Relaxed point defects in CuIn3Sb2Te2 (P-4m2)

Each is one defect in a periodic cell, named by the atoms that it adds and removes. Nearby atoms may have rearranged, and its site needn't be the most stable one. Unless it was free, the lattice is the bulk crystal's, which may come from another functional.

One interstitial In atom (Cu6In19Sb12Te12, charge +2, atomic moments summing to 0.7 μB), relaxed in r2SCAN:
49
Lattice="-9.0853 4.5427 0 -9.0853 -9.0853 0 4.5427 0 12.7095" pbc="T T T"
Cu -9.072 -0.003 0.033
Te -11.427 -4.556 1.313
Te -15.822 -4.524 1.308
Te -6.757 -4.544 1.306
Te -11.353 0.01 1.268
Te -6.801 0.012 1.272
Te -2.309 0.013 1.328
In -9.074 -6.808 1.372
In -2.272 -2.309 3.036
In -11.28 -2.23 2.995
In -6.805 -2.23 3.015
In -6.88 2.251 3.003
In -11.547 -6.817 3.205
In -6.616 -6.812 3.189
Sb -9.074 -6.851 4.697
Sb -9.054 -2.251 4.668
Sb -4.548 -2.274 4.665
Sb -9.111 2.263 4.682
Sb -13.459 -2.278 4.776
Sb -4.713 2.261 4.796
In -9.086 -4.529 6.309
In -13.638 -4.543 6.439
In -4.522 -4.511 6.381
In -4.564 -0.058 6.406
In -9.051 0.005 6.359
In -0.051 -0.048 6.387
Sb -11.326 -4.579 8.008
Sb -6.834 -4.496 7.979
Sb -2.238 -4.491 8.006
Sb 2.225 -0.025 8.021
Sb -6.822 0.004 8.068
Sb -2.304 -0.001 8.067
In -6.983 -6.79 9.553
In -11.217 -2.258 9.565
In -6.802 -2.27 9.706
In -2.26 -2.269 9.726
In -6.819 2.278 9.723
In -2.293 2.275 9.712
Te -4.566 -6.815 11.085
Te -9.104 -6.839 11.41
Te -9.078 -2.274 11.411
Te -4.545 -2.283 11.434
Te 0 -2.269 11.442
Te -4.549 2.274 11.437
Cu -9.083 -4.558 12.61
Cu -4.534 -9.057 12.664
Cu -4.563 -4.577 12.652
Cu -9.055 -0.004 12.681
Cu 0 -0.004 12.697

Te in place of one Cu atom (Cu5In18Sb12Te13, charge +3), relaxed in r2SCAN:
48
Lattice="-9.0853 4.5427 0 -9.0853 -9.0853 0 4.5427 0 12.7095" pbc="T T T"
Cu -13.626 -0.021 0.007
Cu -9.07 -4.363 0.105
Cu -9.111 -0.202 0.126
Te -11.336 -4.511 1.335
Te -6.799 -4.494 1.309
Te -11.382 -0.023 1.324
Te -6.815 -0.022 1.32
Te -15.514 -4.504 1.418
Te -2.59 0.007 1.354
In -11.383 -6.746 3.087
In -6.822 -6.672 3.112
In -11.381 -2.254 3.08
In -6.819 -2.274 3.079
In -2.307 -2.345 3.085
In -6.825 2.207 3.071
Sb -9.107 -6.835 4.701
Sb -13.637 -2.27 4.72
Sb -9.102 -2.28 4.687
Sb -4.565 -2.27 4.72
Sb -9.1 2.301 4.673
Sb -4.568 2.271 4.706
In -9.083 0.002 6.313
In -13.641 -4.545 6.367
In -9.116 -4.543 6.358
In -4.546 -4.545 6.374
In -4.536 -0.002 6.367
In 0.032 -0.009 6.386
Sb -11.387 -4.534 8.037
Sb -6.838 -4.523 7.989
Sb -2.254 -4.514 7.979
Sb -6.827 -0.011 7.978
Sb -2.256 -0.019 7.996
Sb 2.297 -0.015 8.058
In -6.856 -6.785 9.618
In -6.837 -2.262 9.635
In -11.264 -2.228 9.623
In -6.902 2.225 9.648
In -2.216 2.249 9.621
In -2.263 -2.274 9.653
Te -4.528 -6.394 11.286
Te -4.552 -2.276 11.34
Te -4.539 1.817 11.291
Te -9.076 -6.825 11.38
Te -9.06 -2.253 11.396
Te -0.031 -2.324 11.41
Cu -8.906 -4.535 12.584
Cu -0.157 -0.033 12.572
Te -13.553 -4.561 12.69

Te in place of one Cu atom (Cu5In18Sb12Te13, charge +1), relaxed in r2SCAN:
48
Lattice="-9.0853 4.5427 0 -9.0853 -9.0853 0 4.5427 0 12.7095" pbc="T T T"
Cu -13.623 -0.011 0
Cu -4.653 -0.022 0.076
Cu -9.032 -4.315 0.167
Cu -9.166 -0.226 0.166
Te -6.766 -4.489 1.337
Te -6.893 -0.047 1.339
Te -15.476 -4.509 1.443
Te -11.279 -4.536 1.375
Te -11.423 -0.002 1.361
Te -2.448 -0.015 1.351
In -11.436 -6.871 3.034
In -2.388 -2.238 3.047
In -6.889 -6.689 3.103
In -11.411 -2.258 3.077
In -6.816 -2.266 3.105
In -6.879 2.187 3.07
Sb -9.158 2.311 4.645
Sb -9.17 -6.834 4.696
Sb -13.685 -2.278 4.715
Sb -9.126 -2.27 4.678
Sb -4.601 2.268 4.699
Sb -4.583 -2.299 4.773
In -9.147 -4.539 6.336
In -9.083 0.031 6.28
In -13.686 -4.557 6.364
In -4.57 -4.579 6.421
In -4.542 0.004 6.384
In 0.042 -0.017 6.37
Sb -11.411 -4.551 8.009
Sb -6.892 -4.541 8.007
Sb -2.231 -4.524 7.968
Sb -6.855 0.009 7.983
Sb -2.237 -0.018 7.985
Sb 2.275 -0.004 8.096
In -11.274 -2.252 9.612
In -6.861 -2.256 9.638
In -2.221 2.247 9.643
In -6.899 -6.778 9.694
In -2.267 -2.277 9.652
In -6.914 2.23 9.697
Te -4.502 -6.284 11.234
Te -4.582 -2.272 11.341
Te -4.543 1.766 11.264
Te -9.075 -2.266 11.406
Te -0.061 -2.279 11.443
Te -9.118 -6.847 11.452
Te -12.895 -4.512 12.093
Cu -8.845 -4.545 12.639

Te in place of one In atom (Cu6In17Sb12Te13, charge +1), relaxed in r2SCAN:
48
Lattice="-9.0853 4.5427 0 -9.0853 -9.0853 0 4.5427 0 12.7095" pbc="T T T"
Cu -9.061 -0.009 0
Cu -4.502 -0.007 0.001
Te -15.862 -4.798 1.199
Te -11.323 -4.54 1.244
Te -6.782 -4.28 1.198
Te -11.342 0.029 1.269
Te -6.787 -0.001 1.255
Te -2.231 -0.009 1.276
In -11.406 -2.261 2.933
In -11.32 -6.81 2.953
In -2.282 -2.264 3.023
In -6.873 -2.184 3.04
In -6.778 2.188 3.029
Te -6.837 -6.797 3.079
Sb -9.175 -2.257 4.668
Sb -4.574 -2.25 4.657
Sb -9.075 2.262 4.654
Sb -4.482 2.251 4.657
Sb -9.135 -6.806 4.799
Sb -13.588 -2.247 4.776
In -9.104 0.01 6.349
In -13.653 -4.606 6.364
In -9.085 -4.468 6.417
In -4.575 -4.45 6.406
In 0.019 -0.081 6.407
In -4.528 -0.006 6.355
Sb -11.386 -4.537 8.028
Sb -2.279 -4.541 8.027
Sb -6.823 -0.003 7.99
Sb -2.276 -0.01 8.029
Sb 2.282 -0.004 8.047
Sb -6.827 -4.532 8.068
In -6.795 -6.818 9.716
In -11.365 -2.267 9.702
In -2.282 -2.275 9.698
In -6.833 -2.238 9.701
In -6.818 2.244 9.676
In -2.282 2.265 9.685
Te -9.086 -6.846 11.389
Te -4.529 -6.838 11.445
Te -9.103 -2.278 11.427
Te -4.563 -2.257 11.4
Te 0.003 -2.253 11.385
Te -4.561 2.23 11.391
Cu -9.068 -4.585 12.694
Cu -4.484 -4.529 12.688
Cu 0.015 -4.51 12.696
Cu -4.497 4.483 12.704

Sb in place of one Cu atom (Cu5In18Sb13Te12, charge +2), relaxed in r2SCAN:
48
Lattice="-9.0853 4.5427 0 -9.0853 -9.0853 0 4.5427 0 12.7095" pbc="T T T"
Cu -13.62 -0.02 0
Cu -9.093 -0.204 0.145
Cu -9.058 -4.35 0.155
Te -11.351 -4.511 1.313
Te -6.777 -4.5 1.31
Te -11.379 -0.017 1.309
Te -6.8 -0.03 1.304
Te -15.662 -4.507 1.421
Te -2.485 0.016 1.419
In -11.363 -6.709 3.099
In -6.825 -6.68 3.105
In -2.289 -2.366 3.095
In -11.38 -2.259 3.05
In -6.807 -2.271 3.066
In -6.823 2.191 3.052
Sb -9.096 -6.823 4.714
Sb -13.633 -2.269 4.708
Sb -9.104 -2.284 4.662
Sb -4.557 -2.278 4.718
Sb -9.08 2.287 4.675
Sb -4.567 2.275 4.698
In -9.083 -0.012 6.302
In -4.549 -4.553 6.38
In -13.649 -4.543 6.364
In -9.121 -4.53 6.357
In -4.532 0 6.364
In 0.035 -0.015 6.377
Sb -11.39 -4.539 8.035
Sb -6.852 -4.517 7.989
Sb -2.248 -4.51 7.977
Sb -6.835 -0.023 7.969
Sb -2.249 -0.024 7.99
Sb 2.29 -0.004 8.062
In -6.872 -6.769 9.634
In -11.273 -2.226 9.62
In -6.894 2.217 9.634
In -2.214 2.237 9.627
In -6.825 -2.263 9.661
In -2.263 -2.272 9.673
Te -4.53 -6.379 11.273
Te -4.548 1.816 11.265
Te -9.089 -6.826 11.405
Te -9.075 -2.269 11.401
Te -4.549 -2.28 11.361
Te -0.015 -2.309 11.41
Sb -13.619 -4.549 12.572
Cu -8.983 -4.542 12.63
Cu -0.079 -0.028 12.62

Sb in place of one Cu atom (Cu5In18Sb13Te12, charge +1, atomic moments summing to 0.5 μB), relaxed in r2SCAN:
48
Lattice="-9.0853 4.5427 0 -9.0853 -9.0853 0 4.5427 0 12.7095" pbc="T T T"
Cu -13.534 -4.538 0.001
Cu -13.611 -0.016 0.007
Cu -9.004 -4.307 0.192
Cu -9.1 -0.252 0.18
Te -15.773 -4.504 1.296
Te -11.312 -4.503 1.318
Te -11.379 -0.017 1.334
Te -6.744 -4.504 1.354
Te -6.848 -0.028 1.359
Te -2.595 0.011 1.446
In -6.779 -6.799 3.035
In -6.763 2.307 2.985
In -11.324 -6.706 3.109
In -11.376 -2.266 3.069
In -6.775 -2.275 3.107
In -2.237 -2.346 3.109
Sb -9.039 -6.818 4.701
Sb -13.633 -2.27 4.723
Sb -9.094 -2.295 4.674
Sb -4.512 -2.274 4.745
Sb -9.006 2.295 4.656
Sb -4.542 2.281 4.699
In -9.066 -0.003 6.28
In -4.553 -4.555 6.401
In -13.63 -4.545 6.38
In -9.118 -4.541 6.374
In -4.518 0.014 6.38
In 0.052 -0.01 6.365
Sb -6.855 -4.532 8.011
Sb -2.224 -4.516 7.968
Sb -6.837 -0.029 7.965
Sb -2.223 -0.01 7.996
Sb -11.384 -4.547 8.072
Sb 2.297 -0.005 8.075
In -11.253 -2.217 9.644
In -6.871 2.21 9.646
In -6.846 -6.785 9.684
In -6.814 -2.267 9.666
In -2.241 -2.274 9.66
In -2.211 2.23 9.676
Te -4.5 -6.274 11.25
Te -4.522 -2.28 11.35
Te -4.554 1.725 11.26
Te -9.081 -6.826 11.444
Te -9.049 -2.269 11.42
Te -0.009 -2.31 11.41
Sb 4.03 0.001 12.155
Cu -0.167 -0.04 12.634

Cu in place of one Te atom (Cu7In18Sb12Te11, charge +1), relaxed in r2SCAN:
48
Lattice="-9.0853 4.5427 0 -9.0853 -9.0853 0 4.5427 0 12.7095" pbc="T T T"
Cu -13.595 -4.421 0.056
Cu -4.52 -0.147 0.097
Te -15.877 -4.583 1.231
Te -11.328 -4.594 1.229
Te -11.335 0.002 1.248
Te -6.818 0.049 1.242
Te -2.226 0.058 1.241
Te -6.783 -4.531 1.29
In -6.808 -6.821 3.009
In -11.386 -2.276 2.965
In -2.308 -2.264 2.966
In -6.781 -2.244 3.013
In -6.822 2.274 3.027
In -11.362 -6.802 3.052
Sb -9.104 -2.287 4.612
Sb -9.122 2.298 4.636
Sb -9.078 -6.819 4.678
Sb -13.621 -2.317 4.677
Sb -4.531 -2.268 4.704
Sb -4.562 2.296 4.698
In -4.594 -4.583 6.347
In -9.121 -0.006 6.283
In -13.645 -4.546 6.436
In -9.1 -4.519 6.363
In -4.499 0.027 6.373
In -0.002 -0.013 6.37
Sb -6.829 -0.004 7.949
Sb -2.298 -4.548 7.971
Sb -11.344 -4.63 8.092
Sb -6.858 -4.611 8.076
Sb -2.234 0.081 8.087
Sb 2.232 0.095 8.099
In -11.42 -2.285 9.629
In -6.809 -2.272 9.627
In -2.276 -2.265 9.627
In -6.772 2.275 9.608
In -7.124 -6.789 9.948
In -1.944 2.273 9.925
Te -9.111 -2.254 11.336
Te 0.022 -2.287 11.335
Te -4.479 2.263 11.348
Te -4.589 -6.817 11.41
Te -4.542 -2.284 11.366
Cu -9.066 -6.833 11.735
Cu -13.584 -4.561 12.625
Cu -4.543 0.01 12.623
Cu -4.486 -4.551 12.674
Cu -9.068 0.004 12.694

Cu in place of one Te atom (Cu7In18Sb12Te11, charge -1), relaxed in r2SCAN:
48
Lattice="-9.0853 4.5427 0 -9.0853 -9.0853 0 4.5427 0 12.7095" pbc="T T T"
Cu -13.591 -4.393 0.089
Cu -4.51 -0.181 0.094
Te -15.886 -4.581 1.217
Te -11.302 -4.579 1.218
Te -6.815 0.045 1.226
Te -2.211 0.066 1.204
Te -6.78 -4.527 1.285
Te -11.341 -0.009 1.254
In -2.289 -2.244 2.948
In -11.347 -6.802 3.024
In -6.82 -6.826 3.001
In -11.404 -2.287 2.982
In -6.803 -2.243 3.003
In -6.789 2.281 3.013
Sb -9.117 -2.324 4.631
Sb -9.098 2.319 4.626
Sb -9.086 -6.815 4.686
Sb -13.64 -2.316 4.682
Sb -4.529 -2.25 4.667
Sb -4.533 2.29 4.686
In -9.118 -0.007 6.247
In -4.618 -4.556 6.34
In -9.121 -4.545 6.437
In -4.462 0.02 6.369
In 0.003 0.001 6.412
In -13.645 -4.56 6.453
Sb -2.285 -4.565 7.938
Sb -6.829 0.009 7.909
Sb -11.38 -4.726 8.146
Sb -6.83 -4.67 8.087
Sb -2.252 0.138 8.121
Sb 2.246 0.175 8.105
In -6.849 2.317 9.542
In -11.331 -2.329 9.58
In -6.78 -2.29 9.561
In -2.289 -2.259 9.57
In -7.115 -6.768 10.175
In -2.017 2.236 10.207
Te -4.408 -6.794 11.347
Te -9.038 -2.265 11.311
Te -4.531 -2.268 11.33
Te -0.024 -2.298 11.305
Te -4.68 2.262 11.33
Cu -9.116 -6.827 11.803
Cu -13.588 -4.536 12.555
Cu -4.477 -4.542 12.621
Cu -4.554 0.007 12.618
Cu -9.07 -0.013 12.669

Cu in place of one Sb atom (Cu7In18Sb11Te12, charge -2), relaxed in r2SCAN:
48
Lattice="-9.0853 4.5427 0 -9.0853 -9.0853 0 4.5427 0 12.7095" pbc="T T T"
Cu -9.113 4.498 0.038
Cu -9.051 -4.499 0.067
Cu -4.565 -4.545 0.081
Cu -9.097 -0.038 0.072
Cu -4.508 -0.005 0.072
Te -15.875 -4.684 1.238
Te -11.392 -4.36 1.238
Te -6.813 -0.079 1.347
Te -6.828 -4.632 1.401
Te -11.374 0.065 1.366
Te -2.242 0.103 1.394
In -7.303 -7.091 3.07
In -10.924 -6.502 3.075
In -6.896 -2.353 3.09
In -11.492 -2.203 3.112
In -2.253 -2.189 3.087
In -6.758 2.206 3.074
Sb -13.887 -2.278 4.631
Sb -4.359 2.299 4.595
Sb -4.578 -2.264 4.718
Sb -9.045 2.331 4.747
Cu -9.111 -6.829 4.753
Sb -9.191 -2.359 4.758
In 0.244 0.289 6.247
In -9.42 -4.863 6.261
In -13.665 -4.549 6.334
In -4.486 0.068 6.343
In -4.676 -4.583 6.371
In -9.13 -0.014 6.361
Sb -7.029 -4.598 7.95
Sb -2.144 0.06 7.93
Sb -2.355 -4.482 8.02
Sb -6.811 -0.037 7.997
Sb -11.473 -4.446 8.123
Sb 2.309 -0.096 8.108
In -6.84 -2.339 9.647
In -6.805 -6.836 9.667
In -2.284 -2.16 9.658
In -6.825 2.18 9.744
In -2.315 2.281 9.668
In -11.43 -2.166 9.755
Te -9.097 -6.848 11.389
Te -4.562 -2.267 11.392
Te -0.031 -2.282 11.445
Te -9.112 -2.234 11.403
Te -4.557 2.211 11.449
Te -4.598 -6.796 11.494
Cu -9.089 -4.545 12.634

Cu in place of one Sb atom (Cu7In18Sb11Te12, charge -4), relaxed in r2SCAN:
48
Lattice="-9.0853 4.5427 0 -9.0853 -9.0853 0 4.5427 0 12.7095" pbc="T T T"
Cu -13.641 -4.57 0.013
Cu -4.565 -4.554 0.013
Cu -9.103 -4.55 0.099
Cu -9.103 -0.016 0.065
Cu -9.097 4.496 0.069
Te -15.895 -4.562 1.325
Te -11.401 -4.505 1.334
Te -6.806 -4.514 1.334
Te -11.395 -0.004 1.339
Te -6.806 0.022 1.326
Te -2.311 -0.034 1.322
In -6.844 -2.261 3.043
In -11.377 -2.282 3.107
In -2.299 -2.267 3.055
In -6.848 2.294 3.084
In -11.044 -6.818 3.227
In -7.229 -6.832 3.231
Sb -13.724 -2.278 4.642
Cu -9.145 -6.8 4.735
Sb -9.082 -2.268 4.728
Sb -4.577 -2.265 4.732
Sb -9.129 2.274 4.717
Sb -4.53 2.295 4.656
In -9.096 -4.814 6.133
In -0.006 0.275 6.096
In -4.604 -4.6 6.381
In -13.63 -4.526 6.379
In -9.115 0.004 6.365
In -4.549 0.061 6.383
Sb -11.311 -4.503 8.004
Sb -6.909 -4.495 8.027
Sb -2.212 -0.018 7.977
Sb 2.2 -0.002 7.98
Sb -2.322 -4.536 8.051
Sb -6.837 0.011 8.06
In -6.814 -6.808 9.643
In -2.293 2.275 9.628
In -11.452 -2.292 9.718
In -6.825 -2.275 9.736
In -2.338 -2.227 9.693
In -6.794 2.329 9.693
Te -9.098 -6.837 11.379
Te -9.15 -2.283 11.415
Te -0.027 -2.295 11.381
Te -4.526 2.236 11.431
Te -4.613 -6.827 11.487
Te -4.569 -2.289 11.48
Cu 0.001 -0.022 12.704

Cu in place of one Sb atom (Cu7In18Sb11Te12, charge -3, atomic moments summing to 0.6 μB), relaxed in r2SCAN:
48
Lattice="-9.0853 4.5427 0 -9.0853 -9.0853 0 4.5427 0 12.7095" pbc="T T T"
Cu -4.521 -0.024 0.024
Cu -4.561 -4.553 0.055
Cu -9.063 -4.502 0.081
Cu -9.097 -0.033 0.071
Cu -0.023 -0.043 0.054
Te -15.886 -4.634 1.277
Te -11.391 -4.414 1.278
Te -6.807 -0.035 1.336
Te -6.812 -4.575 1.371
Te -11.382 0.039 1.354
Te -2.282 0.044 1.358
In -7.265 -6.98 3.127
In -10.979 -6.613 3.146
In -6.871 -2.314 3.071
In -11.434 -2.23 3.11
In -2.271 -2.216 3.071
In -6.795 2.243 3.081
Sb -13.806 -2.277 4.632
Sb -4.438 2.297 4.628
Cu -9.115 -6.817 4.739
Sb -9.138 -2.325 4.747
Sb -4.576 -2.265 4.723
Sb -9.082 2.308 4.732
In -9.314 -4.85 6.213
In 0.151 0.289 6.186
In -4.649 -4.593 6.371
In -13.655 -4.535 6.354
In -9.121 -0.006 6.353
In -4.515 0.063 6.362
Sb -2.171 0.031 7.946
Sb -6.985 -4.562 7.977
Sb -2.34 -4.503 8.024
Sb -6.826 -0.026 8.025
Sb -11.414 -4.466 8.083
Sb 2.26 -0.064 8.06
In -6.809 -6.828 9.66
In -6.84 -2.325 9.684
In -11.442 -2.209 9.742
In -2.304 -2.187 9.665
In -6.809 2.232 9.726
In -2.308 2.277 9.655
Te -9.098 -6.842 11.387
Te -9.133 -2.264 11.414
Te -4.563 -2.271 11.419
Te -0.03 -2.302 11.413
Te -4.544 2.221 11.448
Te -4.605 -6.801 11.5
Cu -9.091 -4.562 12.686

Cu in place of one In atom (Cu7In17Sb12Te12, charge -2), relaxed in r2SCAN:
48
Lattice="-9.0853 4.5427 0 -9.0853 -9.0853 0 4.5427 0 12.7095" pbc="T T T"
Cu -13.63 -4.568 0.011
Cu -9.077 -4.554 -0.001
Cu -13.619 -0.003 -0.001
Cu -9.077 -0.01 0.001
Cu -4.524 -0.008 0.001
Cu -9.079 4.517 0.006
Te -11.349 -4.55 1.306
Te -15.901 -4.541 1.328
Te -6.808 -4.544 1.302
Te -11.352 0.011 1.309
Te -6.808 0.014 1.307
Te -2.261 0.005 1.327
In -11.375 -2.272 3.03
In -6.798 -2.265 3.026
In -11.29 -6.809 3.105
In -6.918 -6.805 3.089
In -2.178 -2.273 3.089
In -6.897 2.267 3.1
Sb -13.658 -2.291 4.683
Sb -9.085 -2.282 4.671
Sb -4.524 -2.255 4.684
Sb -4.556 2.268 4.685
Sb -9.099 -7.022 4.847
Sb -9.087 2.459 4.846
In -9.099 -4.617 6.306
In -9.078 0.05 6.302
Cu 0.006 -0.013 6.346
In -13.702 -4.561 6.419
In -4.544 -4.547 6.353
In -4.469 0.011 6.419
Sb -2.051 0.009 7.852
Sb 2.049 0.004 7.862
Sb -11.365 -4.553 8.019
Sb -6.833 -4.551 8.02
Sb -2.26 -4.528 8.019
Sb -6.812 0.021 8.015
In -6.814 -6.902 9.623
In -2.267 -2.17 9.617
In -2.271 2.186 9.622
In -6.81 2.366 9.626
In -11.362 -2.272 9.675
In -6.813 -2.26 9.67
Te -9.088 -6.828 11.381
Te -4.554 -6.835 11.394
Te -9.089 -2.289 11.407
Te -4.535 -2.281 11.382
Te -0.004 -2.28 11.381
Te -4.541 2.253 11.374

In in place of one Te atom (Cu6In19Sb12Te11, charge +1), loosely relaxed in r2SCAN:
48
Lattice="-9.0853 4.5427 0 -9.0853 -9.0853 0 4.5427 0 12.7095" pbc="T T T"
Cu -13.613 -4.302 0.23
Cu -4.52 -0.244 0.234
Te -11.29 -4.585 1.24
Te -2.194 0.072 1.239
Te -15.926 -4.555 1.283
Te -6.789 -4.527 1.29
Te -11.333 -0.003 1.265
Te -6.846 0.028 1.282
In -11.355 -6.799 3.048
In -6.822 -6.786 3.029
In -11.399 -2.268 2.989
In -6.817 -2.272 3.032
In -2.294 -2.257 2.969
In -6.809 2.28 3.044
Sb -9.122 -2.315 4.646
Sb -9.109 2.316 4.647
Sb -9.089 -6.814 4.687
Sb -13.63 -2.298 4.681
Sb -4.531 -2.259 4.673
Sb -4.54 2.275 4.691
In -4.559 -4.549 6.335
In -9.113 -0.002 6.261
In -13.651 -4.557 6.388
In -9.092 -4.555 6.395
In -4.529 0.007 6.358
In -0.005 0.013 6.388
Sb -6.845 -0.001 7.949
Sb -6.8 -4.608 8.034
Sb -2.26 -4.547 7.961
Sb -11.369 -4.638 8.064
Sb -2.275 0.059 8.067
Sb 2.264 0.099 8.056
In -11.296 -2.297 9.585
In -6.769 -2.286 9.601
In -2.296 -2.276 9.623
In -6.86 2.294 9.578
In -6.839 -6.777 9.911
In -2.309 2.256 9.881
Te -9.037 -2.267 11.34
Te -0.022 -2.285 11.349
Te -4.376 -6.812 11.353
Te -4.534 -2.282 11.357
Te -4.684 2.246 11.38
In -9.088 -6.813 11.672
Cu -4.479 -4.556 12.621
Cu -13.582 -4.542 12.573
Cu -4.55 -0.025 12.638
Cu -9.07 -0.014 12.705

In in place of one Te atom (Cu6In19Sb12Te11, charge +3), relaxed in r2SCAN:
48
Lattice="-9.0853 4.5427 0 -9.0853 -9.0853 0 4.5427 0 12.7095" pbc="T T T"
Cu -13.644 -0.023 0.006
Cu -13.673 -4.301 0.287
Cu -4.595 -0.288 0.302
Te -2.257 0.071 1.249
Te -15.991 -4.569 1.329
Te -11.351 -4.584 1.28
Te -6.815 -4.534 1.298
Te -11.381 0.008 1.278
Te -6.904 0.04 1.351
In -2.307 -2.257 2.971
In -11.382 -2.25 2.998
In -11.38 -6.809 3.06
In -6.798 -6.765 3.05
In -6.827 -2.307 3.074
In -6.869 2.283 3.133
Sb -9.094 -6.819 4.658
Sb -13.615 -2.301 4.688
Sb -9.132 -2.28 4.668
Sb -4.529 -2.232 4.674
Sb -4.554 2.243 4.701
Sb -9.168 2.289 4.693
In -13.642 -4.582 6.345
In -9.141 -4.563 6.327
In -4.514 -4.528 6.285
In -9.133 -0.004 6.335
In -0.072 0.026 6.341
In -4.589 0.002 6.399
Sb -6.824 -4.441 7.938
Sb -11.375 -4.536 8.049
Sb -2.299 -4.53 8.009
Sb 2.224 -0.056 7.988
Sb -6.872 0.002 8.027
Sb -2.29 -0.001 8.062
In -6.301 -6.777 9.305
In -2.441 2.278 9.642
In -2.324 -2.285 9.691
In -11.328 -2.243 9.666
In -6.791 -2.247 9.715
In -6.864 2.252 9.7
Te -4.494 -6.809 11.429
Te -9.092 -2.286 11.4
Te -4.554 -2.285 11.432
Te -0.05 -2.296 11.407
Te -4.6 2.234 11.432
In -0.37 2.249 12.119
Cu -4.553 4.519 12.62
Cu -4.527 -4.542 12.703
Cu -4.592 -0.027 12.696

In in place of one Te atom (Cu6In19Sb12Te11, charge -1), relaxed in r2SCAN:
48
Lattice="-9.0853 4.5427 0 -9.0853 -9.0853 0 4.5427 0 12.7095" pbc="T T T"
Cu -13.603 -4.203 0.281
Cu -4.528 -0.319 0.276
Te -15.939 -4.519 1.266
Te -11.293 -4.515 1.296
Te -6.825 -4.537 1.266
Te -11.357 -0.014 1.28
Te -6.872 -0.009 1.279
Te -2.21 -0.02 1.309
In -11.402 -6.811 3.021
In -6.889 -6.777 3.024
In -6.873 -2.296 3.016
In -2.28 -2.315 3.032
In -6.813 2.282 3
In -11.397 -2.24 3.054
Sb -4.585 -2.276 4.647
Sb -9.145 -6.819 4.697
Sb -13.696 -2.281 4.666
Sb -9.124 -2.305 4.701
Sb -9.086 2.269 4.665
Sb -4.576 2.283 4.676
In -4.622 -4.548 6.342
In -9.087 -0.009 6.329
In -4.512 -0.009 6.338
In -9.141 -4.558 6.424
In -13.673 -4.535 6.391
In -0.029 -0.021 6.389
Sb -2.301 -4.545 7.957
Sb -6.815 0.011 7.978
Sb -11.424 -4.644 8.069
Sb -6.844 -4.638 8.061
Sb -2.3 0.104 8.059
Sb 2.23 0.111 8.054
In -11.388 -2.3 9.594
In -6.791 -2.296 9.594
In -2.328 -2.244 9.588
In -6.84 2.318 9.599
In -7.097 -6.801 9.981
In -2.069 2.29 10
Te -4.502 -6.808 11.334
Te -0.054 -2.29 11.33
Te -9.078 -2.248 11.321
Te -4.556 -2.284 11.36
Te -4.664 2.267 11.357
In -9.123 -6.832 12.073
Cu -4.509 -4.56 12.626
Cu -13.635 -4.531 12.596
Cu -4.579 -0.006 12.625
Cu -9.082 -0.001 12.694

In in place of one Te atom (Cu6In19Sb12Te11, charge +2, atomic moments summing to 0.6 μB), relaxed in r2SCAN:
48
Lattice="-9.0853 4.5427 0 -9.0853 -9.0853 0 4.5427 0 12.7095" pbc="T T T"
Cu -4.562 -4.555 0.001
Cu -13.657 -4.267 0.292
Cu -4.588 -0.296 0.296
Te -15.989 -4.554 1.306
Te -11.338 -4.548 1.296
Te -6.824 -4.537 1.285
Te -11.382 0.004 1.264
Te -6.911 0.026 1.326
Te -2.251 0.029 1.279
In -11.391 -6.809 3.048
In -6.821 -6.766 3.047
In -2.298 -2.287 2.99
In -11.381 -2.229 3.012
In -6.834 -2.307 3.054
In -6.872 2.283 3.098
Sb -9.113 -6.818 4.666
Sb -13.634 -2.297 4.68
Sb -9.127 -2.278 4.674
Sb -4.545 -2.243 4.667
Sb -9.156 2.277 4.696
Sb -4.573 2.256 4.686
In -9.185 -4.556 6.339
In -4.534 -4.534 6.291
In -9.125 -0.01 6.347
In -0.11 0.015 6.349
In -13.635 -4.573 6.354
In -4.573 0.003 6.385
Sb -6.849 -4.453 7.941
Sb -2.309 -4.532 8.003
Sb 2.205 -0.063 7.972
Sb -6.861 0.003 8.02
Sb -11.402 -4.591 8.072
Sb -2.318 0.055 8.073
In -6.343 -6.794 9.316
In -11.352 -2.269 9.638
In -2.325 -2.257 9.653
In -6.798 -2.247 9.703
In -6.837 2.252 9.702
In -2.194 2.278 9.827
Te -4.519 -6.81 11.426
Te -9.108 -2.273 11.38
Te -4.556 -2.289 11.41
Te -0.055 -2.292 11.383
Te -4.595 2.241 11.402
In -0.269 2.256 12.178
Cu -4.569 4.51 12.621
Cu -4.528 -4.536 12.696
Cu -4.6 -0.019 12.663

In in place of one Sb atom (Cu6In19Sb11Te12, charge -2), relaxed in r2SCAN:
48
Lattice="-9.0853 4.5427 0 -9.0853 -9.0853 0 4.5427 0 12.7095" pbc="T T T"
Cu -9.073 -0.015 0.01
Cu -9.072 4.518 0.007
Cu -9.075 -4.558 0.06
Te -15.876 -4.555 1.271
Te -11.375 -4.517 1.288
Te -6.772 -4.522 1.286
Te -11.348 0.005 1.3
Te -6.803 0.012 1.301
Te -2.286 -0.018 1.273
In -11.318 -2.276 3.04
In -6.81 -2.272 3.017
In -2.28 -2.259 3.021
In -6.855 2.292 3.035
In -11.267 -6.815 3.066
In -6.913 -6.819 3.071
Sb -13.613 -2.282 4.64
Sb -4.566 2.281 4.641
In -9.096 -6.817 4.69
Sb -9.057 -2.262 4.696
Sb -4.549 -2.273 4.692
Sb -9.116 2.258 4.695
In -9.073 -4.621 6.295
In -4.554 -4.58 6.347
In -13.613 -4.544 6.346
In -4.542 0.03 6.349
In 0.003 0.067 6.291
In -9.087 -0.004 6.355
Sb -11.337 -4.512 8.02
Sb -6.825 -4.508 8.032
Sb -2.287 -4.542 8.025
Sb -6.814 0.006 8.033
Sb -2.258 -0.024 8.015
Sb 2.268 -0.019 8.009
In -6.804 -6.815 9.655
In -11.396 -2.273 9.702
In -6.796 -2.265 9.711
In -2.3 -2.265 9.693
In -6.784 2.291 9.693
In -2.269 2.275 9.651
Te -9.081 -6.834 11.381
Te -4.571 -6.818 11.437
Te -9.103 -2.273 11.399
Te -4.545 -2.297 11.447
Te -0.002 -2.283 11.381
Te -4.52 2.244 11.408
Cu -9.075 -4.557 12.684
Cu -9.062 0.002 12.702
Cu 0.003 -0.015 12.699
